Relaxed surfaces of LiEr3Ir2 (P4/mmm)

Miller indices refer to the conventional cell with roughly a = 3.4 Å, c = 10.9 Å. A slab's termination, or an adsorbate's site, needn't be the most stable one. Unless it was free, the lattice is the bulk crystal's, which may come from another functional.

A (001) slab (3 Er, 2 Ir and 1 Li atoms), relaxed in PBEsol with the first 2 atoms held:
6
Lattice="3.3792 0 0 0 3.3792 0 0 0 24.0292" pbc="T T F"
Ir 0 0 11.393
Er 1.69 1.69 13.125
Li 0 0 7.34
Er 1.69 1.69 9.847
Ir 0 0 14.888
Er 1.69 1.69 16.384

A (210) slab (42 Er, 28 Ir and 14 Li atoms), relaxed in PBEsol:
84
Lattice="7.5562 0 0 0 21.9382 0 0 0 25.8587" pbc="T T F"
Er 1.449 3.575 7.78
Er 1.449 7.394 7.78
Li 1.245 13.299 7.834
Li 1.245 19.608 7.834
Er 1.142 16.454 7.888
Er 6.124 5.485 8.767
Ir 3.158 14.812 8.807
Ir 3.158 18.095 8.807
Er 5.387 2.196 8.974
Ir 3.663 4.16 8.99
Ir 3.663 6.809 8.99
Er 5.387 8.773 8.974
Er 5.372 13.26 9.069
Er 5.372 19.648 9.069
Er 5.37 16.454 9.196
Li 0.09 0.116 9.657
Li 0.09 10.854 9.657
Ir 0.054 14.762 9.896
Ir 0.054 18.146 9.896
Ir 7.545 3.481 10.026
Ir 7.545 7.488 10.026
Er 2.317 2.143 10.677
Er 1.992 5.485 10.749
Er 2.317 8.826 10.677
Er 2.292 13.138 10.65
Er 2.292 19.769 10.65
Er 2.37 16.454 10.882
Li 4.583 10.976 11.276
Li 4.583 21.931 11.276
Ir 4.664 14.685 11.444
Ir 4.664 18.222 11.444
Ir 4.533 3.632 11.485
Ir 4.533 7.337 11.485
Er 6.606 5.485 12.119
Er 6.865 13.131 12.101
Er 6.865 19.777 12.101
Er 6.716 2.075 12.22
Er 6.716 8.894 12.22
Er 6.893 16.454 12.207
Li 1.511 0 12.929
Ir 1.431 3.63 12.899
Ir 1.431 7.339 12.899
Li 1.511 10.969 12.929
Ir 1.591 14.599 12.96
Ir 1.591 18.308 12.96
Er 3.863 13.045 13.639
Er 3.863 19.863 13.639
Er 3.686 5.485 13.651
Er 3.973 16.454 13.739
Er 3.714 2.162 13.757
Er 3.714 8.808 13.757
Ir 5.914 3.716 14.415
Ir 5.914 7.253 14.415
Ir 6.045 14.601 14.373
Ir 6.045 18.306 14.373
Li 5.996 0.007 14.583
Li 5.996 10.962 14.583
Er 0.653 5.485 14.976
Er 1.03 16.454 15.11
Er 0.73 2.169 15.209
Er 0.73 8.8 15.209
Er 0.705 13.112 15.182
Er 0.705 19.796 15.182
Ir 3.033 14.45 15.833
Ir 3.033 18.457 15.833
Ir 2.968 3.792 15.963
Ir 2.968 7.177 15.963
Li 2.932 11.085 16.202
Li 2.932 21.823 16.202
Er 5.209 5.485 16.663
Er 5.207 2.291 16.79
Er 5.207 8.679 16.79
Er 5.192 13.165 16.885
Ir 6.916 15.129 16.869
Ir 6.916 17.779 16.869
Er 5.192 19.743 16.885
Ir 7.42 3.843 17.051
Ir 7.42 7.126 17.051
Er 4.454 16.454 17.092
Li 1.778 2.33 18.024
Er 1.881 5.485 17.971
Li 1.778 8.639 18.024
Er 1.573 14.544 18.079
Er 1.573 18.363 18.079

A (110) slab (15 Er, 10 Ir and 5 Li atoms), relaxed in PBEsol:
30
Lattice="4.779 0 0 0 10.9691 0 0 0 24.8379" pbc="T T F"
Li 0 0 7.594
Er 2.389 2.33 7.602
Er 2.389 5.485 7.63
Er 2.389 8.639 7.602
Ir 0 3.767 7.875
Ir 0 7.202 7.875
Li 2.389 0 9.858
Er 0 2.192 10.027
Ir 2.389 3.75 10.024
Ir 2.389 7.219 10.024
Er 0 8.778 10.027
Er 0 5.485 10.06
Li 0 0 12.419
Er 2.389 2.195 12.419
Ir 0 3.727 12.419
Er 2.389 5.485 12.419
Ir 0 7.242 12.419
Er 2.389 8.774 12.419
Er 0 2.192 14.811
Ir 2.389 3.75 14.814
Er 0 5.485 14.778
Ir 2.389 7.219 14.814
Er 0 8.778 14.811
Li 2.389 0 14.98
Ir 0 3.767 16.963
Ir 0 7.202 16.963
Li 0 0 17.244
Er 2.389 2.33 17.236
Er 2.389 5.485 17.208
Er 2.389 8.639 17.236

A (214) slab (24 Er, 16 Ir and 8 Li atoms), relaxed in PBEsol with the first 18 atoms held:
48
Lattice="7.5562 0 0 3.0225 12.5245 0 0 0 25.6946" pbc="T T F"
Li 4.534 4.376 10.949
Ir 7.556 0.36 11.437
Er 2.267 2.068 11.359
Er 8.312 11.003 11.611
Ir 6.045 9.122 11.785
Er 3.778 7.415 11.863
Li 1.511 5.106 12.272
Er 6.801 2.797 12.682
Ir 4.534 1.089 12.76
Er 5.289 11.733 12.934
Ir 3.022 9.852 13.108
Er 8.312 8.144 13.186
Li 6.045 5.835 13.596
Er 3.778 3.526 14.006
Ir 1.511 1.819 14.084
Er 9.823 12.462 14.258
Ir 7.556 10.581 14.432
Er 5.289 8.874 14.51
Er 5.565 6.28 7.361
Er 2.414 9.005 7.743
Li 3.119 2.948 8.114
Ir 7.867 7.307 8.179
Er 0.821 0.407 8.718
Er 6.765 9.746 8.869
Ir 9.209 11.282 9.03
Li 7.509 3.744 9.186
Er 2.394 6.002 9.176
Ir 4.503 7.791 9.216
Er 5.245 1.194 9.911
Ir 5.977 12.147 10.25
Er 3.807 10.278 10.41
Er 6.78 6.718 10.539
Ir 9.088 8.439 10.514
Ir 6.033 2.5 15.33
Er 8.347 4.289 15.319
Er 3.729 0.63 15.437
Ir 4.563 11.291 15.608
Er 9.849 9.711 15.997
Ir 2.928 3.019 16.583
Li 4.706 4.97 16.661
Ir 8.864 12.14 16.831
Er 0.692 1.243 16.934
Li 7.167 6.647 17.147
Er 6.698 10.506 17.15
Ir 6.966 3.908 17.533
Er 5.067 2.049 18.038
Er 1.751 4.2 18.604
Li 5.912 5.099 19.454

A (103) slab (15 Er, 10 Ir and 5 Li atoms), relaxed in PBEsol with the first 6 atoms held:
30
Lattice="3.3792 0 0 0 14.9363 0 0 0 25.7384" pbc="T T F"
Er 1.69 0.691 12.603
Ir 0 13.355 12.803
Li 0 3.468 12.869
Ir 0 8.518 12.935
Er 1.69 10.937 12.869
Er 1.69 6.245 13.135
Er 1.69 4.445 7.053
Li 0 7.694 7.602
Er 1.69 0.413 7.852
Ir 0 2.719 8.095
Er 1.69 10.977 8.086
Ir 0 13.128 8.283
Li 0 5.656 9.748
Er 1.69 2.945 10.218
Ir 0 0.658 10.344
Ir 0 10.761 10.435
Er 1.69 13.196 10.462
Er 1.69 8.538 10.597
Er 1.69 13.335 15.142
Er 1.69 8.677 15.277
Ir 0 11.112 15.303
Ir 0 6.279 15.394
Er 1.69 3.992 15.52
Li 0 1.281 15.99
Ir 0 8.746 17.455
Ir 0 4.218 17.644
Er 1.69 10.897 17.653
Er 1.69 6.524 17.886
Li 0 14.179 18.136
Er 1.69 2.492 18.685

A (114) slab (18 Er, 12 Ir and 6 Li atoms), relaxed in PBEsol with the first 14 atoms held:
36
Lattice="4.779 0 0 0 14.5491 0 0 0 25.6159" pbc="T T F"
Ir 2.389 12.669 10.77
Ir 0 2.301 11.243
Er 2.389 9.944 11.564
Li 2.389 6.7 11.907
Er 0 13.975 11.907
Er 2.389 3.457 12.25
Ir 0 11.1 12.571
Ir 2.389 0.731 13.045
Er 0 8.374 13.365
Li 0 5.131 13.709
Er 2.389 12.405 13.709
Er 0 1.887 14.052
Ir 2.389 9.53 14.373
Ir 0 13.71 14.846
Er 0.806 5.9 7.746
Er 2.372 13.257 8.03
Li 2.753 8.762 8.228
Er 4.598 2.539 8.48
Ir 3.101 6.251 9.068
Ir 4.738 14.256 9.13
Ir 2.078 3.859 9.52
Er 4.778 11.512 9.747
Li 0.182 8.08 9.885
Er 2.333 1.001 10.172
Er 4.775 5.106 10.718
Er 2.394 6.725 14.898
Er 0.057 10.83 15.444
Li 2.208 3.751 15.73
Er 2.39 0.319 15.869
Ir 0.311 7.972 16.096
Ir 4.068 5.58 16.548
Ir 2.431 12.124 16.486
Er 2.571 9.291 17.136
Li 4.416 3.069 17.387
Er 0.017 13.123 17.586
Er 1.583 5.931 17.87

A (112) slab (30 Er, 20 Ir and 10 Li atoms), relaxed in PBEsol with the first 24 atoms held:
60
Lattice="9.5579 0 0 0 11.9649 0 0 0 26.233" pbc="T T F"
Er 2.389 8.021 11.135
Er 7.168 8.021 11.135
Ir 2.389 2.486 11.33
Ir 7.168 2.486 11.33
Er 0 4.074 12.021
Er 4.779 4.074 12.021
Li 0 10.056 12.021
Li 4.779 10.056 12.021
Ir 2.389 5.661 12.713
Ir 7.168 5.661 12.713
Er 2.389 0.126 12.908
Er 7.168 0.126 12.908
Er 0 7.067 13.325
Er 4.779 7.067 13.325
Ir 0 1.532 13.52
Ir 4.779 1.532 13.52
Er 2.389 3.119 14.212
Er 7.168 3.119 14.212
Li 2.389 9.102 14.212
Li 7.168 9.102 14.212
Ir 0 4.707 14.903
Ir 4.779 4.707 14.903
Er 0 11.137 15.098
Er 4.779 11.137 15.098
Li 9.557 0.221 7.479
Er 0.001 5.84 7.762
Er 4.78 6.505 8.018
Er 2.439 2.232 8.526
Er 7.12 2.237 8.517
Ir 2.161 7.405 8.544
Ir 7.399 7.405 8.546
Li 3.15 9.872 8.486
Li 6.416 9.88 8.495
Er 0.002 8.939 8.865
Ir 9.557 3.446 9.272
Ir 4.782 3.534 9.306
Er 2.405 5.038 9.916
Er 7.155 5.039 9.917
Er -0.001 1.037 10.645
Ir 0 6.594 10.56
Er 4.78 1.094 10.68
Ir 4.78 6.572 10.692
Ir 2.388 0.621 15.541
Er 2.389 6.099 15.553
Er 7.169 6.156 15.588
Ir 7.168 0.599 15.673
Er 0.014 2.154 16.316
Er 4.764 2.155 16.318
Ir 2.387 3.659 16.927
Ir 7.17 3.747 16.961
Er 7.166 10.219 17.368
Er 0.049 4.956 17.716
Er 4.729 4.961 17.707
Li 0.752 9.278 17.738
Li 4.019 9.286 17.747
Ir 5.007 11.753 17.689
Ir 9.327 11.753 17.687
Er 2.389 0.688 18.215
Er 7.167 1.353 18.471
Li 7.17 6.972 18.754

A (100) slab (30 Er, 20 Ir and 10 Li atoms), relaxed in PBEsol:
60
Lattice="6.7585 0 0 0 10.9691 0 0 0 32.1762" pbc="T T F"
Er 1.69 3.629 7.816
Er 1.69 7.34 7.816
Er 5.069 5.485 7.95
Li 0.079 0 8.829
Li 3.3 0 8.829
Ir 3.554 3.844 9.611
Ir 6.584 3.844 9.611
Ir 3.554 7.125 9.611
Ir 6.584 7.125 9.611
Er 1.69 2.188 10.902
Er 1.69 8.781 10.902
Er 5.069 2.061 10.992
Er 1.69 5.485 10.97
Er 5.069 8.908 10.992
Er 5.069 5.485 11.33
Li 0.039 0 12.686
Li 3.34 0 12.686
Ir 0.012 3.647 12.758
Ir 3.367 3.647 12.758
Ir 0.012 7.322 12.758
Ir 3.367 7.322 12.758
Er 1.69 5.485 14.333
Er 1.69 2.179 14.388
Er 5.069 2.18 14.412
Er 1.69 8.79 14.388
Er 5.069 8.789 14.412
Er 5.069 5.485 14.497
Li 0 0 16.088
Li 3.379 0 16.088
Ir 0 3.745 16.088
Ir 3.379 3.745 16.088
Ir 0 7.224 16.088
Ir 3.379 7.224 16.088
Er 1.69 5.485 17.679
Er 1.69 2.18 17.764
Er 5.069 2.179 17.788
Er 5.069 5.485 17.844
Er 1.69 8.789 17.764
Er 5.069 8.79 17.788
Ir 3.392 3.647 19.418
Ir 6.746 3.647 19.418
Ir 3.392 7.322 19.418
Ir 6.746 7.322 19.418
Li 3.418 0 19.49
Li 6.719 0 19.49
Er 1.69 5.485 20.846
Er 1.69 2.061 21.184
Er 5.069 5.485 21.206
Er 1.69 8.908 21.184
Er 5.069 2.188 21.274
Er 5.069 8.781 21.274
Ir 0.175 3.844 22.565
Ir 3.204 3.844 22.565
Ir 0.175 7.125 22.565
Ir 3.204 7.125 22.565
Li 3.458 0 23.347
Li 6.68 0 23.347
Er 1.69 5.485 24.226
Er 5.069 3.629 24.36
Er 5.069 7.34 24.36
